Relaxed structures from a DFT study of Zr on S's site in free-standing monolayer 1T-ZrS2

They can include metastable forms and reference structures, such as a clean host or a free molecule. Learned potentials proposed many of the starting structures, and made any amorphous part.

A slab (S71Zr37, charge +2, net moment 2 μB), relaxed in r2SCAN+rVV10:
108
Lattice="22.0701 0 0 -11.035 19.1132 0 0 0 19" pbc="T T F"
S 20.116 1.057 7.775
S -0.045 4.35 7.779
S 11.01 16.591 7.842
S 4.005 4.456 7.861
S 18.259 4.325 7.98
S 5.555 1.067 8.09
S 16.463 1.098 8.07
S -1.914 7.493 8.066
S 1.912 7.495 8.057
S -0.007 10.647 8.141
S 7.34 16.897 8.056
S -7.339 16.974 8.075
S 3.651 16.983 8.145
S 9.215 1.099 8.21
S 12.849 1.093 8.206
S 7.458 4.302 8.207
S 14.688 4.272 8.23
S 16.518 7.438 8.225
S 5.622 7.503 8.206
S -3.716 10.626 8.197
S 3.738 10.63 8.201
S 5.538 13.748 8.202
S 9.181 13.678 8.201
S 12.875 13.674 8.182
S -5.536 13.775 8.195
S -1.854 13.806 8.186
S 1.843 13.805 8.183
S -3.678 16.992 8.163
S -0.007 17.005 8.191
S 1.69 1.152 8.337
S 11.05 4.277 8.288
S 9.241 7.447 8.32
S 12.871 7.43 8.316
S 7.398 10.593 8.291
S 11.041 10.565 8.312
S 14.695 10.584 8.274
Zr 2.015 3.564 8.91
Zr 10.797 18.774 8.894
Zr 20.104 3.26 9.112
Zr -0.018 6.459 9.354
Zr 7.278 19.084 9.354
Zr 5.575 3.22 9.513
Zr 1.839 9.598 9.54
Zr 9.143 15.787 9.548
Zr 5.487 15.909 9.542
Zr 12.867 15.865 9.468
Zr -7.265 19.066 9.483
Zr 7.383 0.004 9.579
Zr 16.514 3.174 9.602
Zr -3.69 6.413 9.601
Zr 3.77 6.495 9.552
Zr -1.844 9.587 9.576
Zr -3.679 12.741 9.642
Zr -0.006 12.76 9.613
Zr 3.667 12.751 9.636
Zr -5.51 15.898 9.575
Zr -1.843 15.931 9.613
Zr 1.823 15.925 9.618
Zr 3.651 19.102 9.58
Zr 11.036 0 9.651
Zr 9.209 3.19 9.713
Zr 12.864 3.19 9.697
Zr 7.402 6.384 9.722
Zr 14.719 6.369 9.72
Zr 5.548 9.588 9.715
Zr 16.54 9.568 9.686
Zr 7.347 12.702 9.715
Zr 11.048 12.697 9.705
Zr 14.711 12.737 9.693
Zr 11.056 6.369 9.779
Zr 9.219 9.544 9.794
Zr 12.888 9.541 9.769
S 1.795 5.192 10.747
S 9.283 18.155 10.741
S 18.576 2.118 10.775
S 3.541 2.283 10.809
S -1.742 5.157 10.775
S -9.397 18.064 10.79
Zr 1.244 1.374 10.94
S 0.012 8.423 10.937
S 5.591 18.079 10.939
S 7.297 2.121 11.039
S 5.468 5.296 11.024
S 1.823 11.66 11.044
S -7.388 14.915 11.017
S 3.691 14.89 11.046
S 11.034 14.915 11.008
S -5.583 18.087 11.016
S 11.049 2.1 11.128
S 14.778 2.092 11.065
S 16.634 5.264 11.062
S -3.62 8.459 11.059
S 3.634 8.48 11.053
S -5.492 11.682 11.113
S -1.83 11.665 11.054
S 5.487 11.698 11.139
S -3.702 14.891 11.053
S -0.008 14.869 11.059
S 7.352 14.912 11.052
S -1.871 18.056 11.059
S 1.861 18.05 11.06
S 9.187 5.29 11.181
S 12.914 5.28 11.176
S 7.338 8.488 11.183
S 11.057 8.485 11.225
S 14.759 8.48 11.17
S 9.197 11.702 11.178
S 12.888 11.701 11.167

A slab (S71Zr37, charge +2, net moment 2 μB), relaxed in r2SCAN+rVV10:
108
Lattice="22.0701 0 0 -11.035 19.1132 0 0 0 19" pbc="T T F"
S 1.959 0.993 7.604
S 20.134 1.112 7.839
S -0.092 4.303 7.837
S 3.872 4.349 7.95
S 11.041 16.774 7.946
S 5.624 1.11 8.04
S -7.345 16.875 8.036
S 18.247 4.329 8.095
S 1.882 7.448 8.148
S 16.494 1.112 8.18
S -1.913 7.457 8.173
S 0.007 10.614 8.236
S -1.834 13.781 8.246
S 7.361 16.947 8.15
S -3.648 16.974 8.185
S 3.685 16.987 8.242
S 9.238 1.108 8.264
S 12.87 1.104 8.293
S 7.441 4.304 8.274
S 14.679 4.287 8.339
S 5.576 7.446 8.311
S 16.499 7.439 8.335
S -3.717 10.6 8.283
S 3.724 10.608 8.294
S -5.537 13.747 8.255
S 9.212 13.748 8.307
S 12.865 13.704 8.266
S 1.866 13.79 8.271
S 5.548 13.771 8.294
S 0.024 17 8.251
S 11.041 4.287 8.389
S 9.217 7.442 8.428
S 12.854 7.442 8.438
S 7.391 10.598 8.387
S 11.036 10.593 8.423
S 14.681 10.592 8.38
Zr 1.866 3.187 8.885
Zr -11.024 19.091 8.884
Zr 20.103 3.258 9.231
Zr -7.28 19.069 9.192
Zr 18.385 0.001 9.468
Zr 5.566 3.225 9.508
Zr -0.005 6.375 9.462
Zr 12.863 15.866 9.501
Zr 3.672 6.348 9.612
Zr -5.485 15.898 9.608
Zr -1.819 15.916 9.647
Zr 9.213 15.944 9.608
Zr -3.637 19.1 9.613
Zr 16.511 3.18 9.705
Zr -3.694 6.409 9.7
Zr 1.845 9.548 9.66
Zr -1.829 9.556 9.661
Zr -3.664 12.728 9.696
Zr 0.014 12.736 9.69
Zr 3.689 12.736 9.734
Zr 1.852 15.918 9.695
Zr 5.528 15.926 9.664
Zr 0.019 19.107 9.707
Zr 3.683 19.105 9.67
Zr 9.208 3.178 9.796
Zr 12.864 3.19 9.794
Zr 7.363 6.387 9.819
Zr 14.708 6.374 9.842
Zr 5.516 9.549 9.784
Zr 16.543 9.562 9.784
Zr -7.345 12.735 9.786
Zr 7.362 12.747 9.783
Zr 11.024 12.728 9.811
Zr 11.037 6.372 9.894
Zr 9.195 9.557 9.879
Zr 12.874 9.554 9.887
S 3.45 2.084 10.753
S 1.745 4.993 10.763
S -9.275 18.268 10.751
S 9.424 18.289 10.764
S 18.573 2.132 10.901
S -1.756 5.149 10.898
S -5.652 18.127 10.896
S 0.006 8.376 11.028
S 5.624 18.103 11.035
S 7.255 2.098 11.066
S 5.421 5.201 11.088
S 3.626 8.398 11.118
S 1.832 11.641 11.132
S -1.827 11.657 11.123
S -3.696 14.897 11.092
S -0.003 14.865 11.118
S 3.709 14.889 11.135
S -7.387 14.964 11.059
S 7.416 14.958 11.117
S 11.081 15.002 11.082
S -1.877 18.048 11.097
S 1.866 18.049 11.131
S 11.033 2.086 11.206
S 14.77 2.094 11.165
S 16.622 5.271 11.173
S -3.625 8.463 11.157
S -5.487 11.701 11.196
S 5.508 11.686 11.206
S 9.156 5.273 11.269
S 12.894 5.278 11.285
S 7.317 8.475 11.272
S 11.033 8.499 11.327
S 14.752 8.496 11.279
S 9.196 11.726 11.269
S 12.887 11.734 11.26
Zr 1.116 1.478 11.396

A slab (S71Zr37, charge +2, net moment 4 μB), relaxed in r2SCAN+rVV10:
108
Lattice="22.0701 0 0 -11.035 19.1132 0 0 0 19" pbc="T T F"
S 20.147 1.051 7.814
S -0.031 4.326 7.816
S 3.965 4.44 7.86
S 11.011 16.646 7.856
S 18.261 4.324 7.965
S 5.519 1.063 8.126
S 16.473 1.096 8.058
S -1.908 7.486 8.058
S 1.903 7.488 8.062
S -0.008 10.643 8.125
S 7.341 16.908 8.061
S -7.356 16.989 8.124
S 3.653 16.986 8.125
S 9.204 1.095 8.188
S 12.85 1.092 8.18
S 7.449 4.301 8.183
S 11.047 4.274 8.247
S 14.688 4.273 8.203
S 16.518 7.443 8.202
S 5.609 7.495 8.181
S -3.716 10.625 8.18
S 3.726 10.628 8.177
S 7.391 10.599 8.245
S 14.696 10.595 8.245
S 9.188 13.694 8.178
S 12.875 13.698 8.18
S -5.541 13.782 8.186
S -1.856 13.809 8.17
S 1.84 13.805 8.158
S 5.533 13.759 8.176
S -3.688 16.997 8.162
S -0.013 17.003 8.17
S 9.236 7.448 8.277
S 12.873 7.434 8.274
S 11.042 10.577 8.275
S 1.715 1.135 8.387
Zr 2.017 3.571 8.958
Zr 10.791 18.768 8.954
Zr 20.071 3.279 9.138
Zr -0.027 6.466 9.371
Zr 7.262 19.09 9.37
Zr 5.622 3.232 9.51
Zr 1.838 9.597 9.531
Zr 12.887 15.814 9.506
Zr 5.483 15.909 9.531
Zr 7.398 0.002 9.584
Zr 11.036 -0.001 9.625
Zr 16.495 3.18 9.592
Zr -3.702 6.425 9.592
Zr 3.774 6.504 9.554
Zr -1.847 9.593 9.563
Zr -3.676 12.742 9.623
Zr -0.005 12.758 9.594
Zr 3.662 12.752 9.611
Zr 9.13 15.78 9.55
Zr -5.498 15.892 9.583
Zr -1.837 15.927 9.602
Zr 1.824 15.925 9.594
Zr -7.25 19.052 9.566
Zr 3.644 19.103 9.563
Zr 9.228 3.194 9.69
Zr 12.864 3.192 9.664
Zr 7.408 6.398 9.695
Zr 11.057 6.371 9.736
Zr 14.714 6.371 9.692
Zr 9.219 9.544 9.744
Zr 12.886 9.538 9.735
Zr 5.545 9.594 9.677
Zr 16.542 9.563 9.663
Zr 7.339 12.701 9.675
Zr 11.038 12.685 9.693
Zr 14.723 12.711 9.688
S 18.558 2.123 10.784
S -1.755 5.167 10.784
S 1.801 5.2 10.775
S 9.274 18.14 10.772
S 3.601 2.285 10.881
S 0.01 8.43 10.939
S -9.374 18.037 10.878
S 5.579 18.076 10.938
Zr 1.314 1.363 11.029
S 7.31 2.128 11.041
S 5.484 5.301 11.011
S 16.621 5.271 11.049
S 3.643 8.489 11.047
S -1.827 11.667 11.041
S 1.826 11.665 11.027
S -7.384 14.904 11.038
S -3.691 14.881 11.049
S -0.004 14.869 11.044
S 3.686 14.887 11.027
S 7.346 14.901 11.045
S 11.026 14.9 11.007
S 1.858 18.049 11.041
S 11.051 2.099 11.103
S 14.765 2.094 11.053
S 12.907 5.282 11.142
S -3.626 8.466 11.053
S 7.342 8.496 11.146
S 14.753 8.482 11.141
S -5.488 11.68 11.101
S 5.49 11.698 11.107
S 9.189 11.694 11.144
S 12.885 11.691 11.149
S -5.548 18.069 11.057
S -1.859 18.055 11.05
S 9.193 5.295 11.151
S 11.05 8.487 11.186

A slab (S71Zr37, net moment 2 μB), relaxed in r2SCAN+rVV10:
108
Lattice="22.0701 0 0 -11.035 19.1132 0 0 0 19" pbc="T T F"
S 20.103 1.06 7.821
S -0.06 4.361 7.821
S 3.992 4.464 7.867
S 11.005 16.607 7.859
S 18.277 4.314 8.016
S 5.565 1.04 8.082
S 16.468 1.092 8.093
S -1.906 7.492 8.091
S 1.899 7.504 8.084
S 7.327 16.907 8.084
S -7.31 16.961 8.075
S 9.214 1.076 8.203
S 12.851 1.078 8.214
S 7.454 4.29 8.172
S 14.697 4.262 8.222
S 16.532 7.439 8.22
S 5.601 7.508 8.183
S -3.703 10.631 8.209
S 3.724 10.636 8.214
S 14.708 10.589 8.245
S -0.006 10.65 8.17
S 9.172 13.694 8.177
S 12.886 13.695 8.163
S -5.52 13.782 8.196
S -1.846 13.81 8.216
S 1.84 13.806 8.204
S 5.526 13.758 8.213
S -3.666 16.986 8.183
S -0.007 16.996 8.219
S 3.649 16.982 8.172
S 1.69 1.149 8.333
S 11.055 4.266 8.251
S 9.236 7.447 8.269
S 12.88 7.428 8.265
S 7.383 10.603 8.259
S 11.041 10.574 8.265
Zr 2.006 3.556 8.948
Zr 10.799 18.78 8.94
Zr 20.123 3.249 9.176
Zr -0.01 6.457 9.408
Zr 7.277 19.081 9.41
Zr 5.524 3.181 9.487
Zr -9.186 15.923 9.478
Zr -7.311 19.086 9.538
Zr 7.355 0.009 9.592
Zr 16.515 3.175 9.618
Zr -3.687 6.411 9.618
Zr 3.78 6.479 9.569
Zr -1.846 9.589 9.602
Zr 1.846 9.59 9.571
Zr -0.005 12.758 9.648
Zr 9.156 15.785 9.566
Zr -5.524 15.925 9.586
Zr 1.824 15.925 9.65
Zr 5.494 15.907 9.571
Zr 3.648 19.104 9.607
Zr 11.025 0.002 9.669
Zr 9.178 3.186 9.674
Zr 12.852 3.191 9.683
Zr 7.391 6.363 9.673
Zr 11.048 6.368 9.722
Zr 14.716 6.37 9.692
Zr 9.22 9.543 9.741
Zr 12.884 9.548 9.718
Zr 5.555 9.582 9.709
Zr 16.537 9.574 9.679
Zr 3.671 12.748 9.66
Zr 7.355 12.698 9.707
Zr 11.06 12.717 9.665
Zr -7.365 12.758 9.666
Zr -3.684 12.751 9.663
Zr -1.849 15.935 9.654
S 18.563 2.118 10.824
S 3.552 2.29 10.794
S -1.748 5.168 10.823
S 1.799 5.202 10.789
S -9.404 18.072 10.786
S 9.273 18.14 10.786
Zr 1.252 1.395 10.941
S 7.301 2.131 11.039
S 5.493 5.301 11.015
S 0.013 8.434 10.977
S -7.39 14.908 11.032
S 11.033 14.889 11.009
S 5.579 18.072 10.979
S 11.043 2.114 11.117
S 14.764 2.104 11.08
S 9.189 5.294 11.145
S 12.903 5.29 11.146
S 16.615 5.274 11.077
S -3.634 8.464 11.077
S 3.65 8.482 11.071
S 7.357 8.482 11.147
S 14.745 8.482 11.143
S -5.505 11.679 11.11
S -1.832 11.664 11.09
S 1.831 11.66 11.075
S 5.503 11.691 11.15
S 9.209 11.688 11.144
S 12.884 11.695 11.138
S -3.704 14.886 11.078
S -0.005 14.869 11.099
S 3.694 14.885 11.075
S 7.357 14.898 11.069
S -5.577 18.083 11.051
S -1.869 18.063 11.082
S 1.859 18.054 11.094
S 11.056 8.484 11.179

A slab (S71Zr37), relaxed in r2SCAN+rVV10:
108
Lattice="22.0701 0 0 -11.035 19.1132 0 0 0 19" pbc="T T F"
S 20.064 1.061 7.811
S -0.081 4.393 7.812
S 3.976 4.456 7.884
S 11.003 16.628 7.88
S 5.559 1.016 8.138
S 16.46 1.089 8.126
S 18.32 4.289 8.082
S -1.908 7.5 8.126
S 1.895 7.512 8.081
S 7.317 16.904 8.08
S -7.294 16.978 8.135
S 7.452 4.28 8.191
S 16.537 7.439 8.25
S 5.601 7.513 8.193
S 3.722 10.642 8.226
S -0.018 10.659 8.203
S 9.168 13.693 8.192
S 12.894 13.705 8.187
S 1.83 13.81 8.245
S 5.52 13.756 8.226
S -3.665 16.984 8.246
S 3.636 16.987 8.203
S 1.746 1.118 8.342
S 9.21 1.068 8.257
S 12.845 1.074 8.256
S 11.057 4.259 8.285
S 14.7 4.258 8.251
S 9.242 7.445 8.279
S 12.884 7.427 8.295
S -3.702 10.638 8.254
S 7.383 10.604 8.274
S 11.048 10.572 8.278
S 14.715 10.593 8.283
S -5.515 13.79 8.254
S -1.855 13.815 8.27
S -0.016 17 8.271
Zr 1.959 3.531 8.944
Zr 10.798 18.84 8.94
Zr -1.833 3.184 9.261
Zr 0.003 6.454 9.419
Zr 7.287 19.072 9.419
Zr 5.49 3.172 9.512
Zr -9.197 15.959 9.508
Zr 14.692 0.001 9.648
Zr 16.566 3.179 9.626
Zr -3.665 6.364 9.627
Zr 3.759 6.458 9.56
Zr -1.851 9.576 9.647
Zr 1.844 9.59 9.582
Zr 9.163 15.818 9.558
Zr -5.537 15.93 9.65
Zr 5.492 15.909 9.582
Zr -7.314 19.089 9.637
Zr 7.346 0.017 9.652
Zr 11.024 0.008 9.725
Zr 9.169 3.187 9.703
Zr 12.868 3.191 9.718
Zr 7.379 6.354 9.67
Zr 11.045 6.365 9.737
Zr 14.726 6.365 9.709
Zr 9.217 9.545 9.748
Zr 5.552 9.572 9.719
Zr 12.885 9.553 9.736
Zr 16.545 9.561 9.715
Zr -3.69 12.75 9.723
Zr 3.672 12.747 9.68
Zr 7.362 12.708 9.719
Zr 11.062 12.734 9.666
Zr -7.371 12.767 9.699
Zr -0.011 12.759 9.686
Zr -1.859 15.94 9.716
Zr 1.82 15.93 9.686
S 3.527 2.323 10.83
S 1.797 5.21 10.791
S -9.444 18.082 10.825
S 9.263 18.139 10.789
S 18.568 2.089 10.86
S -1.721 5.176 10.86
Zr 1.22 1.418 10.952
S 5.484 5.314 11.023
S 0.023 8.436 10.997
S 11.016 14.894 11.02
S 5.581 18.062 10.997
S 7.294 2.145 11.076
S 14.777 2.109 11.101
S 16.62 5.271 11.094
S -3.634 8.449 11.1
S 3.645 8.478 11.067
S -1.831 11.662 11.128
S 1.835 11.657 11.097
S -7.406 14.91 11.073
S -3.706 14.882 11.139
S 0.003 14.865 11.141
S 3.698 14.883 11.097
S 7.357 14.906 11.066
S -5.564 18.078 11.124
S -1.867 18.067 11.14
S 1.861 18.054 11.129
S 11.041 2.127 11.154
S 9.18 5.306 11.155
S 12.902 5.299 11.17
S 7.354 8.482 11.152
S 11.051 8.487 11.189
S 14.738 8.478 11.169
S -5.518 11.675 11.151
S 5.503 11.69 11.152
S 9.207 11.692 11.151
S 12.87 11.698 11.152

A slab (S71Zr37, net moment 2 μB), relaxed in r2SCAN+rVV10:
108
Lattice="22.0701 0 0 -11.035 19.1132 0 0 0 19" pbc="T T F"
S -0.001 4.391 7.606
S 1.836 0.972 7.865
S 20.235 0.972 7.867
S 3.834 4.361 7.916
S 18.24 4.359 7.918
S -1.886 7.522 8.018
S 1.887 7.524 8.018
S 5.543 1.077 8.095
S 16.528 1.077 8.094
S 11.035 16.85 8.069
S -7.369 16.926 8.144
S 7.369 16.926 8.144
S 9.205 1.089 8.209
S 12.865 1.088 8.209
S 7.382 4.27 8.193
S 14.688 4.271 8.193
S 5.56 7.472 8.18
S 16.512 7.471 8.181
S -3.709 10.635 8.207
S 3.71 10.636 8.206
S 0 10.654 8.169
S -5.533 13.785 8.231
S -1.849 13.814 8.216
S 1.849 13.814 8.216
S 5.534 13.785 8.231
S -3.676 16.991 8.189
S 0 17.004 8.216
S 3.677 16.991 8.189
S 11.035 4.273 8.255
S 9.208 7.449 8.278
S 12.863 7.449 8.278
S 7.377 10.616 8.275
S 11.036 10.611 8.306
S 14.694 10.616 8.275
S 9.208 13.774 8.259
S 12.863 13.774 8.259
Zr -1.821 3.238 8.962
Zr 1.825 3.24 8.957
Zr 11.036 18.98 9.247
Zr 0.002 6.396 9.304
Zr 3.676 0.024 9.454
Zr 18.393 0.024 9.456
Zr -3.634 6.345 9.494
Zr 3.634 6.345 9.493
Zr 7.347 0.021 9.604
Zr 14.723 0.021 9.604
Zr 5.474 3.214 9.551
Zr 16.598 3.213 9.55
Zr -1.836 9.549 9.581
Zr 1.838 9.549 9.581
Zr 0 12.742 9.641
Zr -5.513 15.937 9.616
Zr -1.838 15.937 9.649
Zr 1.839 15.936 9.649
Zr 5.514 15.936 9.616
Zr 11.035 0.021 9.658
Zr 9.181 3.205 9.676
Zr 12.89 3.205 9.675
Zr 7.326 6.372 9.662
Zr 11.035 6.369 9.726
Zr 14.745 6.371 9.663
Zr -5.488 9.524 9.686
Zr 5.49 9.524 9.685
Zr 9.19 9.543 9.74
Zr 12.881 9.543 9.74
Zr -3.675 12.74 9.667
Zr 3.676 12.74 9.668
Zr 7.343 12.711 9.702
Zr 11.035 12.73 9.735
Zr 14.727 12.711 9.702
Zr -9.165 15.897 9.655
Zr 9.165 15.897 9.655
S 3.424 2.191 10.771
S 18.643 2.189 10.773
S -1.76 5.148 10.806
S 1.765 5.15 10.805
S 0.001 8.366 10.943
S -9.282 18.18 10.895
S 9.283 18.18 10.895
S 7.274 2.141 11.041
S 14.797 2.141 11.041
S 5.425 5.285 11.024
S 16.646 5.285 11.025
S -3.623 8.44 11.037
S 3.624 8.441 11.036
S -5.594 18.112 10.994
S 5.594 18.111 10.995
S 11.035 2.129 11.103
S 9.164 5.302 11.131
S 12.907 5.301 11.131
S 7.319 8.47 11.142
S 14.751 8.47 11.143
S -5.499 11.681 11.127
S -1.826 11.653 11.071
S 1.827 11.653 11.071
S 5.5 11.681 11.127
S -7.355 14.911 11.103
S -3.691 14.889 11.085
S 0 14.877 11.086
S 3.691 14.89 11.085
S 7.356 14.911 11.103
S 11.035 14.915 11.108
S -1.868 18.076 11.072
S 1.868 18.076 11.072
S 11.035 8.488 11.181
S 9.183 11.689 11.17
S 12.888 11.689 11.17
Zr 0.005 3.517 11.394

A slab (S71Zr37, net moment 2 μB), relaxed in r2SCAN+rVV10:
108
Lattice="22.0701 0 0 -11.035 19.1132 0 0 0 19" pbc="T T F"
S 19.769 1.252 7.574
S -0.034 4.311 7.875
S 11.101 16.552 7.884
S 18.148 4.381 8.052
S -1.921 7.499 8.143
S 16.407 1.121 8.238
S 3.908 4.331 8.171
S 1.93 7.483 8.18
S 0.022 10.653 8.242
S -7.289 16.949 8.205
S 7.432 16.991 8.211
S 1.705 0.927 8.345
S 16.455 7.441 8.336
S -3.719 10.619 8.292
S 3.761 10.636 8.346
S 12.89 13.659 8.321
S -5.503 13.758 8.298
S -1.816 13.821 8.309
S 1.888 13.833 8.329
S -3.631 17.006 8.333
S 3.688 17.026 8.333
Zr 10.55 18.899 8.295
S 5.563 1.061 8.372
S 12.838 1.101 8.448
S 14.61 4.276 8.409
S 5.582 7.448 8.419
S 14.671 10.553 8.387
S 9.211 13.722 8.353
S 5.584 13.794 8.351
S 0.024 17.035 8.392
S 9.211 1.095 8.474
S 7.345 4.229 8.525
S 10.988 4.256 8.537
S 9.178 7.415 8.541
S 12.81 7.417 8.496
S 7.397 10.61 8.466
S 11.011 10.57 8.481
Zr 20.044 3.317 9.112
Zr 1.891 3.378 9.177
Zr -0.019 6.43 9.443
Zr 18.308 0.079 9.484
Zr -9.109 15.878 9.613
Zr 9.269 15.865 9.642
Zr 16.471 3.218 9.739
Zr -3.71 6.436 9.679
Zr -1.832 9.577 9.656
Zr 1.845 9.585 9.674
Zr -3.652 12.728 9.745
Zr 0.022 12.755 9.734
Zr -5.459 15.882 9.704
Zr 5.558 15.95 9.707
Zr -7.289 18.989 9.748
Zr 14.685 0.012 9.82
Zr 3.691 6.425 9.757
Zr 16.541 9.566 9.792
Zr -7.335 12.714 9.785
Zr 3.699 12.762 9.779
Zr -1.805 15.921 9.792
Zr 1.865 15.937 9.791
Zr -3.69 19.088 9.832
Zr 11.018 0.002 9.907
Zr 5.38 3.118 9.88
Zr 12.816 3.192 9.938
Zr 14.687 6.381 9.884
Zr 12.866 9.539 9.922
Zr 5.534 9.569 9.876
Zr 7.376 12.744 9.887
Zr 11.067 12.715 9.864
Zr 9.115 3.166 9.983
Zr 7.325 6.331 9.959
Zr 11.003 6.357 9.993
Zr 9.189 9.543 9.974
S 9.638 18.492 10.583
Zr 0.893 0.825 10.783
S -1.79 5.165 10.838
S 18.598 2.184 10.873
S 1.693 5.18 10.899
S 3.267 2.104 11.012
S -0.011 8.413 11.032
S -7.334 14.852 11.145
S 11.051 14.959 11.142
S 5.668 18.129 11.109
S 16.621 5.3 11.198
S -3.62 8.468 11.161
S 3.602 8.482 11.214
S -1.81 11.646 11.154
S -5.473 11.669 11.227
S 1.845 11.663 11.179
S -3.676 14.839 11.192
S 0.031 14.845 11.223
S 3.75 14.906 11.197
S 7.445 14.988 11.179
S -9.029 17.811 11.222
S -5.521 17.975 11.24
S 7.253 2.068 11.339
S 14.789 2.132 11.279
S 5.376 5.291 11.297
S 14.754 8.5 11.312
S 5.504 11.714 11.287
S 9.208 11.726 11.349
S 12.906 11.708 11.306
S -1.854 18.004 11.291
S 1.883 18.034 11.283
S 11.029 2.097 11.384
S 9.144 5.295 11.426
S 12.895 5.308 11.386
S 7.306 8.501 11.375
S 11.041 8.506 11.41

A slab (S71Zr37, net moment 4 μB), relaxed in r2SCAN+rVV10:
108
Lattice="22.0701 0 0 -11.035 19.1132 0 0 0 19" pbc="T T F"
S 0 4.399 7.608
S 1.833 0.953 7.869
S 20.237 0.952 7.869
S 3.823 4.354 7.907
S 18.248 4.354 7.907
S -1.89 7.513 8.019
S 1.89 7.513 8.018
S 5.538 1.069 8.11
S 16.532 1.069 8.11
S 11.035 16.859 8.09
S 9.204 1.086 8.218
S 12.867 1.086 8.218
S 7.381 4.274 8.201
S 14.69 4.274 8.2
S 5.565 7.475 8.19
S 16.506 7.475 8.19
S -3.715 10.638 8.207
S 3.715 10.638 8.208
S 0 10.653 8.154
S -5.539 13.787 8.243
S -1.849 13.813 8.22
S 1.85 13.813 8.22
S 5.54 13.787 8.243
S -7.372 16.926 8.154
S 7.372 16.926 8.154
S -3.68 16.988 8.194
S 0 17.004 8.219
S 3.681 16.988 8.195
S 11.035 4.271 8.26
S 9.207 7.448 8.295
S 12.863 7.448 8.294
S 7.379 10.616 8.285
S 11.035 10.612 8.322
S 14.691 10.616 8.285
S 9.208 13.772 8.276
S 12.862 13.772 8.276
Zr -1.836 3.206 8.931
Zr 1.836 3.206 8.93
Zr 0 6.393 9.284
Zr 11.035 18.981 9.293
Zr 3.681 0.001 9.473
Zr 18.389 0.001 9.473
Zr 5.487 3.204 9.549
Zr 16.584 3.204 9.548
Zr -3.669 6.376 9.478
Zr 3.67 6.376 9.477
Zr 7.353 0.018 9.614
Zr 14.718 0.018 9.614
Zr -1.834 9.565 9.576
Zr 1.834 9.565 9.576
Zr 0 12.752 9.642
Zr -5.51 15.933 9.635
Zr 5.51 15.932 9.635
Zr 11.035 0.015 9.666
Zr 9.187 3.199 9.685
Zr 12.884 3.199 9.684
Zr 7.342 6.369 9.688
Zr 11.035 6.372 9.738
Zr 14.728 6.369 9.687
Zr -5.505 9.551 9.699
Zr 5.506 9.551 9.699
Zr -3.675 12.745 9.668
Zr 3.675 12.745 9.669
Zr 7.351 12.726 9.721
Zr 14.72 12.726 9.72
Zr -9.17 15.896 9.672
Zr -1.838 15.939 9.656
Zr 1.838 15.939 9.656
Zr 9.17 15.896 9.672
Zr 9.193 9.548 9.761
Zr 12.877 9.548 9.761
Zr 11.035 12.73 9.757
S 3.401 2.203 10.772
S 18.668 2.203 10.773
S -1.759 5.148 10.785
S 1.76 5.149 10.785
S 0 8.361 10.93
S -9.273 18.18 10.92
S 9.273 18.18 10.92
S 5.42 5.284 11.018
S 16.65 5.284 11.018
S -3.622 8.425 11.032
S 3.622 8.425 11.032
S -5.593 18.114 11.011
S 5.594 18.114 11.011
S 7.266 2.141 11.055
S 11.035 2.129 11.118
S 14.804 2.141 11.054
S 9.165 5.298 11.146
S 12.906 5.298 11.145
S -1.826 11.649 11.07
S 1.827 11.649 11.07
S -5.494 11.683 11.138
S 5.494 11.683 11.139
S -7.356 14.91 11.127
S -3.688 14.888 11.099
S 0 14.872 11.098
S 3.689 14.888 11.099
S 7.357 14.91 11.127
S 11.035 14.917 11.133
S -1.866 18.077 11.083
S 1.866 18.077 11.082
S 7.318 8.473 11.161
S 11.035 8.484 11.203
S 14.753 8.473 11.16
S 9.183 11.692 11.189
S 12.888 11.692 11.189
Zr 0.001 3.473 11.392
